Relaxed structures: Pm-3m TiIr3(100) on Pm-3m TaIr3(100)

1 cell of TiIr3(100) on 1 of TaIr3(100), with [001] along [010]; the film is strained by +1.2% and +1.2% in the plane and −1.0% along its normal. The learned potential PET-MAD placed the film on the substrate, for up to three pairs of terminations. DFT then relaxed up to 6 Å on each side of the interface, with the rest of the substrate held and the rest of the film rigid, and the same atoms of each slab alone.

The interface (18 Ir, 3 Ta and 3 Ti atoms), relaxed in r2SCAN+rVV10:
24
Lattice="3.886 0 0 0 3.886 0 0 0 34.56" pbc="T T F"
Ir 0.003 1.944 6.749
Ir 1.947 3.883 6.749
Ta 0.002 0.001 8.536
Ir 1.942 1.941 8.578
Ir 1.943 0 10.549
Ir 0 1.941 10.549
Ta 0 0 12.463
Ir 1.943 1.942 12.486
Ir 0 1.943 14.42
Ir 1.943 3.886 14.42
Ta 0 0 16.385
Ir 1.943 1.943 16.362
Ir 1.943 0 18.29
Ir 0 1.943 18.289
Ti 0 0 20.226
Ir 1.943 1.943 20.188
Ir 1.943 0 22.103
Ir 0 1.943 22.103
Ti 3.884 0.002 23.942
Ir 1.944 1.943 24.007
Ir 1.946 0 25.916
Ir 0.005 1.941 25.917
Ti 0.003 0.002 27.683
Ir 1.95 1.94 27.786

The strained slab of Pm-3m TiIr3(100) alone (9 Ir and 3 Ti atoms), relaxed in r2SCAN+rVV10:
12
Lattice="3.886 0 0 0 3.886 0 0 0 22.4" pbc="T T F"
Ir 1.943 0 6.5
Ir 3.884 1.946 6.5
Ti 3.884 0.002 8.291
Ir 1.942 1.944 8.284
Ir 1.94 0.001 10.23
Ir 3.884 1.944 10.23
Ti 3.881 0.003 12.054
Ir 1.941 1.943 12.118
Ir 1.944 0.001 14.028
Ir 0.002 1.942 14.029
Ti 0.001 0.003 15.794
Ir 1.947 1.94 15.898

The interface (18 Ir, 3 Ta and 3 Ti atoms), relaxed in r2SCAN+rVV10:
24
Lattice="3.886 0 0 0 3.886 0 0 0 34.56" pbc="T T F"
Ir 1.945 1.939 6.789
Ta 0.005 3.884 6.794
Ir 0.002 1.939 8.672
Ir 1.945 3.885 8.672
Ir 1.942 1.942 10.633
Ta 0.001 3.885 10.679
Ir 0 1.942 12.572
Ir 1.943 3.885 12.572
Ir 1.943 1.942 14.517
Ta 0 3.885 14.582
Ir 0 1.942 16.452
Ir 1.943 3.885 16.452
Ir 1.943 1.942 18.372
Ti 0 3.885 18.41
Ir 0 1.942 20.252
Ir 1.943 3.885 20.252
Ir 1.943 1.942 22.184
Ti 0 3.885 22.151
Ir 0 1.942 24.038
Ir 1.943 3.885 24.037
Ti 0.003 0.002 25.957
Ir 1.942 1.94 25.969
Ir 0 1.945 27.746
Ir 1.948 3.883 27.745

The strained slab of Pm-3m TiIr3(100) alone (9 Ir and 3 Ti atoms), relaxed in r2SCAN+rVV10:
12
Lattice="3.886 0 0 0 3.886 0 0 0 22.4" pbc="T T F"
Ir 1.942 1.942 6.554
Ti 3.884 0.003 6.657
Ir 1.941 0.001 8.379
Ir 3.884 1.944 8.379
Ir 1.942 1.944 10.309
Ti 3.885 0.001 10.357
Ir 1.941 0.001 12.19
Ir 3.885 1.944 12.191
Ti 0.001 0.004 14.11
Ir 1.94 1.942 14.121
Ir 3.885 1.947 15.898
Ir 1.947 3.885 15.898

The interface (18 Ir, 3 Ta and 3 Ti atoms), relaxed in r2SCAN+rVV10:
24
Lattice="3.886 0 0 0 3.886 0 0 0 34.56" pbc="T T F"
Ir 0.003 1.944 6.73
Ir 1.947 3.883 6.73
Ta 0.002 0.001 8.517
Ir 1.942 1.941 8.559
Ir 1.943 0 10.531
Ir 0 1.941 10.53
Ta 0 3.885 12.436
Ir 1.943 1.943 12.464
Ir 0 1.942 14.411
Ir 1.943 3.886 14.42
Ta 0 3.886 16.308
Ir 1.946 1.943 16.351
Ir 1.93 0 18.382
Ti 3.874 1.943 18.524
Ir 3.876 0 20.285
Ir 1.933 1.943 20.272
Ti 3.875 1.943 22.216
Ir 1.933 3.886 22.219
Ir 3.875 0 24.085
Ir 1.932 1.943 24.083
Ti 3.878 1.946 26.004
Ir 1.931 3.884 26.015
Ir 3.876 0.003 27.792
Ir 1.938 1.941 27.791
